Relaxed structures from a DFT study of the asymmetric 48.6° grain boundary (2 -5 0)/(-14 -1 8) (Σ87) in fluorite CoSi2

They can include metastable forms and reference structures, such as a clean host or a free molecule. Learned potentials proposed many of the starting structures, and made any amorphous part.

A form of the boundary (190 Co and 380 Si atoms), relaxed in r2SCAN:
570
Lattice="15.9466 0 -0.009 7.9733 14.3125 -0.0115 5.2787 -1.8244 31.5205" pbc="T T T"
Si 13.311 7.148 0.026
Si 15.984 7.167 0.084
Si 18.623 7.163 0.07
Co 6.614 11.335 0.242
Co 17.26 11.356 0.247
Co 11.995 11.394 0.349
Si 13.248 1.203 0.433
Si 16 1.226 0.448
Si 7.994 1.214 0.491
Si 10.617 1.204 0.484
Si 2.673 1.25 0.533
Si 5.305 1.254 0.542
Co 9.239 5.392 0.641
Co 14.656 5.42 0.739
Co 4.002 5.414 0.764
Si 7.967 9.647 0.995
Si 18.578 9.605 0.979
Si 21.229 9.618 0.977
Si 10.609 9.657 1.014
Si 15.982 9.621 1.096
Si 13.328 9.662 1.06
Co 9.3 13.808 1.233
Co 19.926 13.78 1.228
Si 10.577 3.658 1.35
Si 13.317 3.656 1.327
Co 14.598 13.824 1.286
Si 2.635 3.721 1.537
Si 5.331 3.687 1.493
Si 7.966 3.668 1.482
Si 15.992 3.709 1.512
Co 6.614 7.886 1.654
Co 11.976 7.939 1.716
Co 17.301 7.868 1.852
Si 21.242 12.042 1.997
Si 7.949 12.089 1.98
Si 10.637 12.119 2.042
Si 15.937 12.091 1.989
Si 18.605 12.058 1.968
Co 14.642 1.926 2.111
Si 13.291 12.104 2.102
Co 9.321 1.943 2.287
Co 3.956 2.008 2.322
Si 7.895 6.116 2.337
Si 10.643 6.165 2.264
Si 13.29 6.181 2.411
Si 5.342 6.14 2.457
Si 15.938 6.14 2.533
Si 18.643 6.123 2.531
Co 19.871 10.291 2.732
Co 9.298 10.412 2.779
Co 14.65 10.351 2.837
Si 13.328 0.195 2.915
Si 15.939 0.201 2.944
Si 2.638 0.234 2.958
Si 10.695 0.241 2.978
Si 5.306 0.257 3.029
Si 7.944 0.253 3.005
Co 11.945 4.422 2.984
Co 6.636 4.396 3.281
Co 17.287 4.436 3.402
Si 21.254 8.576 3.417
Si 7.917 8.678 3.356
Si 10.661 8.711 3.414
Si 13.271 8.638 3.492
Si 13.21 2.7 3.629
Si 18.619 8.542 3.59
Si 15.958 8.569 3.554
Co 17.298 12.817 3.715
Co 22.59 12.788 3.765
Co 11.902 12.861 3.841
Si 15.935 2.622 3.866
Si 10.691 2.727 3.936
Si 8.049 2.757 3.947
Co 9.276 6.95 3.894
Si 5.27 2.738 3.988
Si 2.654 2.703 4.096
Co 20.048 6.788 4.249
Co 14.531 6.831 4.266
Si 21.25 11.022 4.402
Si 18.539 10.99 4.455
Si 7.98 11.073 4.518
Si 13.261 11.122 4.513
Si 15.971 11.126 4.504
Si 10.612 5.246 4.557
Si 10.594 11.104 4.585
Co 17.28 0.905 4.693
Co 12.177 1.049 4.789
Co 6.598 1.117 4.817
Si 13.15 5.07 4.8
Si 8.087 5.198 4.809
Si 15.721 4.941 4.964
Si 5.418 5.103 5.091
Si 18.641 5.14 5.106
Co 6.618 9.293 5.165
Co 11.961 9.358 5.319
Si 18.712 13.557 5.312
Si 15.907 13.626 5.369
Co 14.321 3.13 5.454
Co 17.314 9.148 5.516
Si 21.314 13.513 5.505
Si 23.925 13.482 5.499
Si 13.208 13.658 5.511
Si 10.566 7.596 5.627
Si 8.036 7.608 5.671
Si 10.587 13.483 5.688
Co 9.656 3.713 5.843
Si 13.056 7.425 5.853
Si 5.498 7.483 6.015
Si 18.934 7.477 5.967
Si 15.507 7.797 5.997
Co 19.893 11.676 6.142
Si 15.742 1.591 6.19
Co 14.567 11.964 6.198
Si 10.709 1.711 6.333
Si 8.128 1.974 6.258
Co 3.837 3.61 6.331
Si 2.514 1.635 6.447
Si 5.186 1.731 6.466
Co 11.591 5.746 6.492
Co 9.248 11.732 6.469
Si 15.674 10.08 6.732
Co 7.035 5.861 6.791
Si 7.984 9.875 6.812
Co 9.319 0.077 6.931
Si 13.211 1.621 6.879
Si 21.233 9.914 6.862
Si 10.584 9.9 7.029
Si 13.378 4.206 7.106
Si 13.218 10.146 7.057
Si 18.707 9.948 7.154
Si 6.073 3.911 7.309
Si 15.974 5.608 7.264
Si 9.281 5.659 7.28
Co 14.726 -0.088 7.447
Co 3.944 0.117 7.403
Co 9.413 8.034 7.438
Co 18.256 5.665 7.612
Si 17.311 7.76 7.588
Si 18.458 12.629 7.576
Si 21.184 12.309 7.726
Co 12.122 8.078 7.835
Si 13.191 12.542 7.807
Co 8.215 3.674 7.87
Co 20.14 8.135 7.869
Si 23.574 12.232 7.903
Si 15.654 13.359 8.047
Si 10.554 3.469 8.169
Si 16.735 1.302 8.289
Si 18.439 3.378 8.276
Si 8.86 1.559 8.531
Si 20.257 5.105 8.5
Si 6.122 7.041 8.547
Co 9.382 13.467 8.527
Si 12.276 5.664 8.614
Co 15.113 11.241 8.563
Co 11.111 1.209 8.659
Co 4.701 2.806 8.691
Si 14.123 7.346 8.742
Co 14.511 5.097 8.923
Co 12.818 3.069 8.961
Si 7.853 9.046 8.999
Si 9.922 11.249 8.955
Si 15.859 9.166 9.07
Si 17.423 11.167 9.105
Si 13.422 0.805 9.233
Co 8.261 6.819 9.162
Co 12.257 10.923 9.18
Si 5.288 0.711 9.34
Co 18.116 8.984 9.306
Si 11.448 13.147 9.306
Si 19.63 13.396 9.441
Si 6.919 2.74 9.534
Si 15.042 2.961 9.605
Si 16.78 4.851 9.569
Si 10.498 6.93 9.7
Co 21.92 12.845 9.669
Si 8.803 4.725 9.81
Si 18.491 6.735 9.793
Co 7.47 0.483 9.9
Co 17.187 2.622 9.997
Si 12.401 8.729 10.049
Si 20.295 8.746 10.04
Co 11.061 4.607 10.186
Co 20.691 6.463 10.225
Si 22.226 10.675 10.237
Si 14.136 10.598 10.43
Si 24.075 12.695 10.386
Si 9.725 0.348 10.547
Si 17.687 0.384 10.503
Si 15.894 12.618 10.456
Si 3.476 2.281 10.625
Co 8.546 10.422 10.619
Si 11.422 2.336 10.707
Co 14.585 8.397 10.706
Si 5.204 4.219 10.762
Si 13.246 4.351 10.888
Co 18.173 12.427 10.895
Si 6.983 6.202 10.956
Si 14.989 6.191 11.01
Co 3.964 0.051 11.102
Si 8.788 8.135 11.141
Co 13.693 2.074 11.169
Si 16.847 8.232 11.195
Si 10.702 10.214 11.273
Si 18.597 10.202 11.32
Co 7.399 3.968 11.403
Co 17.21 5.99 11.492
Si 12.413 12.159 11.486
Si 20.428 12.171 11.468
Si 14.189 -0.153 11.625
Si 6.165 -0.183 11.713
Co 11.006 7.997 11.666
Si 7.911 1.773 11.836
Si 15.916 1.833 11.817
Co 20.848 9.94 11.817
Si 9.685 3.798 11.972
Si 17.668 3.776 11.953
Si 19.432 5.752 12.085
Co 16.402 -0.381 12.221
Si 11.439 5.776 12.161
Si 21.206 7.682 12.225
Co 14.592 11.908 12.151
Co 10.139 1.576 12.395
Si 13.207 7.7 12.372
Si 23.076 9.701 12.441
Co 19.878 3.53 12.491
Si 15.056 9.674 12.579
Si 24.799 11.668 12.611
Si 16.836 11.685 12.681
Si 10.606 -0.652 12.83
Co 13.668 5.493 12.754
Co 7.46 7.453 12.827
Si 2.64 -0.654 12.85
Si 12.377 1.313 12.942
Si 4.396 1.315 12.982
Co 17.284 9.462 13.043
Si 14.138 3.267 13.127
Si 6.127 3.269 13.176
Co 11.069 11.423 13.153
Si 7.901 5.239 13.287
Si 15.912 5.263 13.279
Co 20.816 13.401 13.327
Si 9.693 7.239 13.441
Si 17.69 7.216 13.427
Co 6.611 1.062 13.573
Si 11.471 9.187 13.623
Si 19.502 9.203 13.587
Co 16.362 3.046 13.69
Si 21.252 11.171 13.761
Co 10.116 5.018 13.87
Si 13.252 11.16 13.853
Si 23.027 13.15 13.923
Co 19.907 6.97 13.97
Si 15.04 13.162 14.011
Si 8.828 0.816 14.145
Si 16.823 0.836 14.123
Co 13.685 8.94 14.238
Si 10.585 2.795 14.299
Si 18.58 2.795 14.273
Co 23.465 10.926 14.322
Si 20.34 4.751 14.418
Si 12.334 4.754 14.462
Si 14.147 6.729 14.637
Si 22.113 6.723 14.596
Co 17.263 12.916 14.555
Co 19.028 0.579 14.725
Si 7.941 8.692 14.737
Co 12.805 2.529 14.845
Si 15.935 8.709 14.787
Si 9.734 10.67 14.902
Si 17.707 10.687 14.95
Co 6.601 4.512 15.044
Si 19.488 12.644 15.071
Si 11.492 12.651 15.097
Si 13.256 0.31 15.241
Co 16.378 6.493 15.166
Si 5.286 0.313 15.302
Si 15.026 2.291 15.408
Co 10.145 8.45 15.35
Si 7.038 2.296 15.467
Co 19.927 10.42 15.483
Si 8.818 4.276 15.631
Si 16.826 4.277 15.568
Si 18.597 6.242 15.741
Co 13.705 12.402 15.717
Co 15.476 0.071 15.805
Si 10.584 6.231 15.782
Si 20.363 8.197 15.891
Co 9.254 2.052 16.039
Si 12.355 8.196 15.954
Si 14.154 10.182 16.115
Si 22.142 10.176 16.055
Co 19.036 4.023 16.172
Si 23.894 12.16 16.221
Si 15.925 12.163 16.282
Si 17.688 -0.179 16.426
Co 12.803 5.98 16.357
Si 9.693 -0.171 16.452
Co 22.58 7.961 16.478
Si 11.474 1.786 16.573
Si 19.447 1.803 16.621
Si 13.246 3.764 16.735
Co 16.375 9.944 16.678
Si 21.24 3.78 16.785
Co 10.153 11.893 16.798
Si 7.068 5.749 16.927
Si 15.034 5.743 16.886
Co 11.918 -0.443 16.968
Si 8.841 7.722 17.105
Si 16.847 7.719 17.061
Co 5.715 1.547 17.2
Si 10.601 9.678 17.25
Si 18.595 9.678 17.224
Co 15.496 3.532 17.284
Si 12.358 11.637 17.4
Si 20.352 11.657 17.377
Si 14.141 -0.689 17.511
Si 6.153 -0.678 17.6
Co 9.274 5.503 17.553
Si 15.929 1.312 17.67
Co 19.065 7.455 17.652
Si 7.929 1.302 17.762
Co 12.819 9.427 17.833
Si 9.679 3.27 17.935
Si 17.709 3.286 17.9
Co 22.57 11.411 17.95
Si 19.488 5.234 18.081
Si 11.491 5.257 18.095
Co 8.365 -0.928 18.196
Si 13.269 7.21 18.244
Si 21.28 7.234 18.236
Si 23.054 9.204 18.346
Co 18.112 1.05 18.37
Si 15.042 9.206 18.395
Co 11.897 3.011 18.48
Si 24.785 11.158 18.541
Si 16.804 11.16 18.581
Co 21.721 5.02 18.696
Si 18.575 13.125 18.693
Si 26.541 13.126 18.672
Si 12.344 0.788 18.841
Co 15.513 6.98 18.769
Si 4.382 0.805 18.911
Si 14.125 2.798 18.944
Co 9.302 8.943 19.032
Si 6.104 2.772 19.082
Co 19.042 10.896 19.128
Si 15.974 4.773 19.151
Si 7.975 4.791 19.298
Co 12.779 12.854 19.302
Co 14.589 0.564 19.371
Si 9.749 6.721 19.438
Si 17.742 6.696 19.362
Si 11.512 8.697 19.569
Si 19.496 8.675 19.551
Co 8.333 2.533 19.706
Si 13.265 10.64 19.705
Si 21.27 10.7 19.687
Si 23.015 12.655 19.809
Co 18.175 4.475 19.857
Si 14.992 12.626 19.897
Si 16.768 0.314 20.037
Co 11.971 6.483 20.031
Si 8.753 0.302 20.054
Co 21.781 8.505 20.12
Si 10.584 2.271 20.203
Si 18.478 2.259 20.25
Si 12.333 4.24 20.327
Si 20.392 4.338 20.382
Co 15.487 10.399 20.354
Co 25.217 12.421 20.421
Si 14.192 6.281 20.513
Co 11.008 0.046 20.628
Si 22.198 6.271 20.566
Si 15.935 8.122 20.635
Co 14.595 4.076 20.816
Si 23.977 8.254 20.76
Si 17.758 10.137 20.815
Co 20.635 2.051 20.904
Si 25.705 10.192 20.897
Si 11.494 12.089 21.02
Si 19.455 12.125 20.975
Si 5.105 -0.222 21.137
Si 13.287 -0.145 21.067
Si 15.045 1.875 21.092
Si 6.954 1.798 21.285
Co 8.49 6.009 21.298
Co 18.12 7.866 21.337
Si 8.886 3.727 21.483
Si 16.78 3.744 21.474
Co 11.994 9.851 21.526
Co 21.711 11.99 21.622
Si 10.69 5.738 21.73
Si 20.378 7.748 21.713
Si 18.682 5.543 21.823
Co 7.26 -0.372 21.853
Si 14.139 9.512 21.917
Si 12.401 7.622 21.954
Si 22.262 9.733 21.989
Si 9.55 -0.923 22.082
Si 17.733 -0.674 22.216
Co 11.065 3.489 22.217
Si 23.892 11.761 22.183
Co 16.924 1.55 22.343
Si 15.759 11.668 22.29
Si 11.758 1.306 22.418
Co 20.919 5.653 22.36
Si 13.322 3.307 22.453
Si 21.328 3.427 22.524
Si 19.259 1.223 22.567
Co 14.67 7.376 22.6
Co 16.363 9.404 22.562
Si 15.057 5.127 22.78
Co 24.48 9.667 22.831
Si 16.904 6.809 22.908
Co 18.07 11.264 22.863
Co 19.798 -0.994 22.996
Co 14.068 1.232 22.959
Si 23.059 5.432 22.975
Si 8.924 7.368 23.023
Si 20.321 10.913 22.992
Si 10.742 9.095 23.247
Si 12.446 11.17 23.234
Si 18.627 9.004 23.353
Si 13.526 -0.886 23.475
Si 5.607 0.24 23.62
Si 15.99 -0.069 23.716
Co 9.041 4.338 23.654
Co 17.059 4.395 23.687
Co 20.966 8.799 23.652
Si 7.997 0.164 23.796
Si 10.723 -0.156 23.947
Si 11.869 4.713 23.934
Co 10.925 6.808 23.911
Co 19.768 4.439 24.085
Co 25.237 12.356 24.12
Co 14.455 12.561 24.076
Si 19.9 6.814 24.243
Si 23.108 8.562 24.214
Si 13.206 6.865 24.259
Si 10.474 2.525 24.368
Si 15.803 8.267 24.416
Si 15.963 2.327 24.466
Si 18.597 2.572 24.494
Si 15.97 10.852 24.644
Co 19.862 12.396 24.592
Si 7.947 2.559 24.661
Si 21.197 2.598 24.71
Co 22.146 6.612 24.732
Si 13.507 2.392 24.79
Co 17.59 6.727 25.031
Co 19.933 0.741 25.054
Si 23.995 10.741 25.057
Si 26.666 10.838 25.076
Co 25.344 8.863 25.192
Si 18.472 10.762 25.19
Co 14.614 0.509 25.325
Si 21.053 10.498 25.265
Si 13.438 10.882 25.333
Co 9.287 0.796 25.38
Si 13.673 4.675 25.525
Si 23.683 4.99 25.507
Si 10.246 4.996 25.556
Si 16.125 5.047 25.67
Co 19.524 8.76 25.68
Si 18.594 -1.01 25.835
Si 18.614 4.877 25.896
Si 21.145 4.864 25.852
Si 15.973 -1.185 26.012
Si 5.255 -1.01 26.023
Si 7.867 -1.04 26.017
Co 11.867 3.325 26.007
Co 14.86 9.343 26.069
Si 13.274 -1.153 26.154
Si 10.469 -1.084 26.211
Co 17.219 3.115 26.204
Co 22.563 3.18 26.358
Si 10.54 7.333 26.417
Si 23.763 7.37 26.431
Si 13.46 7.532 26.559
Si 21.094 7.275 26.714
Si 16.031 7.403 26.723
Co 17.004 11.424 26.733
Co 22.583 11.356 26.705
Co 11.901 11.568 26.83
Si 18.586 1.369 26.938
Si 13.209 1.347 27.019
Si 15.92 1.351 27.01
Si 21.201 1.4 27.004
Si 18.568 7.227 26.965
Si 7.931 1.451 27.12
Si 10.642 1.483 27.067
Co 14.65 5.642 27.256
Co 9.133 5.685 27.274
Si 26.527 9.77 27.427
Si 23.911 9.734 27.535
Co 19.905 5.522 27.629
Si 18.49 9.746 27.587
Si 21.132 9.716 27.576
Co 17.279 -0.389 27.682
Si 13.245 9.85 27.656
Co 6.59 -0.315 27.758
Co 11.883 -0.344 27.808
Si 10.562 3.93 27.932
Si 15.971 9.773 27.893
Si 15.91 3.835 28.031
Si 13.223 3.904 27.968
Si 18.519 3.762 28.109
Si 7.927 3.896 28.106
Co 11.893 8.037 28.12
Si 21.263 3.794 28.167
Co 22.545 8.077 28.241
Co 17.236 8.05 28.539
Si 18.486 12.232 28.544
Si 21.237 12.22 28.517
Si 23.875 12.216 28.493
Si 26.542 12.239 28.565
Si 13.241 12.272 28.579
Si 15.853 12.278 28.608
Co 14.531 2.122 28.685
Co 19.883 2.06 28.743
Co 9.31 2.181 28.79
Si 10.537 6.35 28.991
Si 13.243 6.332 28.99
Si 15.891 6.292 29.112
Si 23.839 6.333 29.066
Si 21.285 6.357 29.186
Co 19.86 10.53 29.236
Co 25.225 10.464 29.201
Si 18.538 6.307 29.259
Si 15.89 0.369 29.42
Co 14.539 10.546 29.411
Si 7.939 0.431 29.525
Si 13.244 0.382 29.533
Si 18.544 0.354 29.481
Si 21.232 0.383 29.543
Si 10.576 0.415 29.554
Co 11.879 4.605 29.671
Co 17.205 4.534 29.806
Co 22.566 4.587 29.869
Si 13.189 8.764 30.01
Si 21.214 8.805 30.041
Si 23.85 8.786 30.029
Si 26.546 8.752 29.986
Co 14.583 -1.351 30.237
Si 15.864 8.817 30.195
Si 18.603 8.814 30.173
Co 9.254 -1.307 30.295
Co 19.881 -1.335 30.29
Si 13.199 2.852 30.426
Si 15.853 2.811 30.462
Si 18.571 2.816 30.509
Si 21.214 2.825 30.527
Si 7.952 2.854 30.545
Si 10.603 2.868 30.544
Co 14.525 7.053 30.783
Co 25.179 7.059 30.758
Co 19.942 7.081 30.882
Si 23.876 11.219 30.981
Si 26.508 11.222 30.989
Si 18.563 11.269 31.039
Si 21.187 11.259 31.032
Si 13.181 11.247 31.075
Si 15.933 11.269 31.089
Co 17.186 1.079 31.173
Co 11.921 1.116 31.275
Co 22.566 1.138 31.281
Si 13.197 5.306 31.439
Si 10.558 5.31 31.452
Si 15.87 5.325 31.497
